Relaxed point defects in Ti7NbN8 (Fm-3m)

Each is one defect in a periodic cell, named by the atoms that it adds and removes. Nearby atoms may have rearranged, and its site needn't be the most stable one. Unless it was free, the lattice is the bulk crystal's, which may come from another functional.

One interstitial He atom (HeN32Nb4Ti28), relaxed in r2SCAN with the lattice free:
65
Lattice="0.0009 -0.0009 -8.5435 8.5435 0.0009 -0.0009 8.5435 -8.5435 -8.5453" pbc="T T T"
N 8.56 -8.539 -15.039
Ti 10.684 -8.522 -14.995
N 12.827 -8.529 -14.948
Ti 14.986 -8.517 -14.947
Ti 8.538 -6.421 -14.946
N 10.75 -8.465 -12.902
Nb 8.461 -8.44 -12.927
Ti 12.839 -8.533 -12.834
N 14.893 -8.538 -12.829
Ti 6.442 -6.421 -12.85
Ti 10.684 -6.372 -12.845
N 12.827 -6.419 -12.838
N 8.56 -6.328 -12.828
N 12.836 -8.538 -10.756
N 8.56 -4.271 -10.756
Ti 14.936 -8.521 -10.704
N 6.412 -6.391 -10.703
Ti 8.543 -6.372 -10.704
N 10.686 -6.393 -10.702
Ti 12.822 -6.412 -10.681
N 4.288 -4.267 -10.67
Ti 6.434 -4.257 -10.68
Ti 10.692 -4.282 -10.696
N 8.486 -8.465 -10.638
Ti 10.784 -8.451 -10.604
N 2.237 -2.216 -10.607
Ti 8.473 -2.22 -10.603
N 10.632 -8.538 -8.552
Nb 12.793 -8.502 -8.595
N 14.983 -8.528 -8.562
Ti 6.406 -6.385 -8.557
N 8.55 -6.419 -8.561
Ti 10.707 -6.412 -8.566
N 12.83 -6.344 -8.558
N 6.366 -4.265 -8.557
N 10.717 -4.266 -8.557
Nb 8.524 -4.228 -8.594
N 4.288 -2.153 -8.556
Ti 6.434 -2.143 -8.566
N 8.56 -2.067 -8.551
Ti 8.554 -8.533 -8.549
Ti 4.296 -4.275 -8.547
Ti 2.149 -2.128 -8.54
N 4.286 -4.265 -6.478
Ti 8.543 -2.119 -6.451
N 6.41 -6.389 -6.434
N 10.684 -6.39 -6.433
Ti 12.83 -6.385 -6.438
Ti 6.406 -4.266 -6.437
N 8.55 -4.261 -6.404
Ti 10.707 -4.256 -6.41
N 2.143 -2.122 -6.429
Ti 4.278 -2.143 -6.409
N 6.412 -2.12 -6.432
Ti 2.241 -2.22 -4.371
N 8.486 -2.185 -4.358
N 6.44 -4.261 -4.294
Ti 8.554 -4.273 -4.29
N 10.632 -4.271 -4.284
Nb 4.249 -4.228 -4.319
N 4.292 -2.067 -4.283
Ti 6.393 -2.119 -4.301
He 1.121 -1.1 -3.179
Ti 4.303 -2.127 -2.152
N 6.414 -2.121 -2.157

One N vacancy (N47Nb6Ti42), relaxed in r2SCAN:
95
Lattice="8.515 -4.2575 4.2575 8.515 4.2575 -4.2575 -4.2575 4.2575 8.515" pbc="T T T"
N 8.534 4.258 -2.185
Ti 4.268 2.131 -2.131
N 6.386 2.128 -2.128
Ti 8.501 2.128 -2.128
N 10.639 2.13 -2.13
Ti 6.404 4.25 -2.122
Nb 4.218 0.002 -0.002
N 6.408 -0.003 0.003
Ti 8.551 0.001 -0.001
N 10.605 0.002 -0.002
Nb 12.748 -0.004 0.004
N 14.919 0.003 -0.003
Ti 16.954 -0.003 0.003
Ti 6.357 2.109 -0.008
N 8.501 2.094 0.002
Ti 10.639 2.129 -0.002
N 4.244 2.167 0.002
N 12.781 2.164 -0.003
Ti 4.251 4.25 0.006
N 6.356 4.25 0.001
Nb 8.532 4.262 -0.022
Ti 4.268 -2.13 2.13
N 6.384 -2.129 2.129
Ti 8.497 -2.13 2.13
N 10.638 -2.13 2.13
Ti 6.358 0.011 2.12
N 8.505 -0.005 2.094
Ti 10.648 -0.007 2.124
N 2.126 2.128 2.129
Ti 4.262 2.116 2.13
N 6.381 2.132 2.127
Ti 8.504 2.126 2.134
N 10.643 2.123 2.125
Ti 12.78 2.135 2.124
Ti 2.131 4.254 2.128
N 4.255 4.258 2.091
Ti 6.376 4.258 2.133
Ti 10.645 4.251 2.127
N 6.384 6.386 2.129
Ti 2.135 0.001 2.2
N 4.243 -0.006 2.163
N 12.78 0.004 2.168
N 8.512 4.257 2.156
Ti 4.253 0 4.244
Ti 10.654 2.129 4.249
N 10.605 4.257 4.249
N 8.539 -2.19 4.252
Ti 6.414 -2.112 4.268
Ti 10.648 -2.062 4.256
N 2.179 -0.003 4.27
N 6.347 0.009 4.258
Nb 8.517 -0.027 4.263
N 10.683 0.008 4.253
Ti -2.127 2.13 4.261
Ti 2.119 2.125 4.257
N 4.255 2.101 4.258
Ti 6.387 2.13 4.264
N 12.777 2.088 4.26
N -0.003 2.166 4.257
N 8.518 2.156 4.257
N 6.436 4.245 4.261
Ti -0.007 4.252 4.265
N 2.099 4.256 4.265
Nb 4.274 4.28 4.253
Ti 8.51 4.271 4.258
Ti 6.392 6.315 4.256
Ti 2.146 6.38 4.265
N 4.276 6.442 4.257
N -0.014 4.255 6.348
N 6.391 -2.13 6.391
Ti 8.509 -2.131 6.373
N 4.26 0.001 6.359
Ti 6.397 0.008 6.386
N 8.52 -0.002 6.427
Ti 0.005 2.128 6.399
N 2.124 2.13 6.383
Ti 4.246 2.123 6.389
N 6.385 2.132 6.392
Ti 8.523 2.133 6.38
N 10.648 2.124 6.387
Ti 12.766 2.142 6.388
Ti 10.672 4.247 6.37
Ti 2.099 4.265 6.406
N 4.244 4.256 6.421
Ti 6.381 4.259 6.386
N 8.524 4.26 6.351
Nb 4.259 -0.005 8.542
N 6.425 0.005 8.507
N -0.014 2.095 8.521
Ti 2.1 2.138 8.504
Ti 6.39 2.134 8.522
N 8.523 2.089 8.511
N 4.247 2.163 8.52
Ti 6.391 0.002 10.577
N 4.282 0.005 10.705
